Relaxed structures from a DFT study of the reaction MoOCl4* → MoCl4* + O* on Mo(321) precovered with 10.8 H per nm²

They can include metastable forms and reference structures, such as a clean host or a free molecule. Learned potentials proposed many of the starting structures, and made any amorphous part.

A slab (H12Mo66), relaxed in rev-vdW-DF2 with the first 30 atoms held:
78
Lattice="9.9571 0 0 -1.9914 11.1768 0 0 0 25" pbc="T T F"
Mo 0 0 6
Mo 7.966 1.863 6
Mo 5.974 3.726 6
Mo 3.983 5.588 6
Mo 1.991 7.451 6
Mo 0 9.314 6
Mo 2.987 0.532 6.841
Mo 0.996 2.395 6.841
Mo 8.961 4.258 6.841
Mo 6.97 6.121 6.841
Mo 4.978 7.983 6.841
Mo 2.987 9.846 6.841
Mo 5.974 1.065 7.683
Mo 3.983 2.927 7.683
Mo 1.991 4.79 7.683
Mo 0 6.653 7.683
Mo 7.966 8.516 7.683
Mo 5.974 10.379 7.683
Mo 8.961 1.597 8.525
Mo 6.97 3.46 8.525
Mo 4.978 5.322 8.525
Mo 2.987 7.185 8.525
Mo 0.996 9.048 8.525
Mo -0.996 10.911 8.525
Mo 3.983 0.266 9.366
Mo 1.991 2.129 9.366
Mo 0 3.992 9.366
Mo 7.966 5.854 9.366
Mo 5.974 7.717 9.366
Mo 3.983 9.58 9.366
Mo 7 0.793 10.211
Mo 4.997 2.66 10.204
Mo 2.993 4.525 10.209
Mo 1.005 6.394 10.219
Mo -0.973 8.253 10.234
Mo 7.005 10.107 10.232
Mo 5.999 5.034 11.041
Mo 0.046 1.313 11.064
Mo 7.996 3.171 11.054
Mo 4.019 6.9 11.057
Mo 2.034 8.758 11.071
Mo 0.05 10.616 11.069
Mo 3.013 1.86 11.907
Mo 1.009 3.727 11.873
Mo -0.995 5.578 11.868
Mo 6.998 7.438 11.917
Mo 5.011 9.314 11.914
Mo 3.019 11.169 11.896
Mo 5.973 2.361 12.748
Mo 3.999 4.221 12.741
Mo 7.99 0.526 12.779
Mo 1.996 6.053 12.775
Mo 0.015 7.938 12.798
Mo 7.99 9.836 12.793
Mo 1.025 1.151 13.475
Mo 8.968 2.93 13.451
Mo 6.932 4.75 13.468
Mo 4.935 6.587 13.492
Mo 2.98 8.498 13.54
Mo 1.024 10.411 13.54
Mo 3.944 1.636 14.274
Mo 1.95 3.454 14.332
Mo -0.026 5.226 14.298
H 3.106 6.737 14.311
Mo 7.871 7.115 14.306
H 1.195 8.679 14.315
Mo 5.881 9.026 14.298
H -0.788 10.596 14.273
Mo 3.889 10.923 14.272
H 5.798 10.96 14.624
H -0.255 7.163 14.713
H 7.749 9.024 14.653
H 6.051 7.257 15.047
H 8.052 5.372 15.06
H 4.095 9.186 15.114
H 2.155 11.121 15.172
H 3.133 2.696 15.616
H 0.997 4.399 15.665
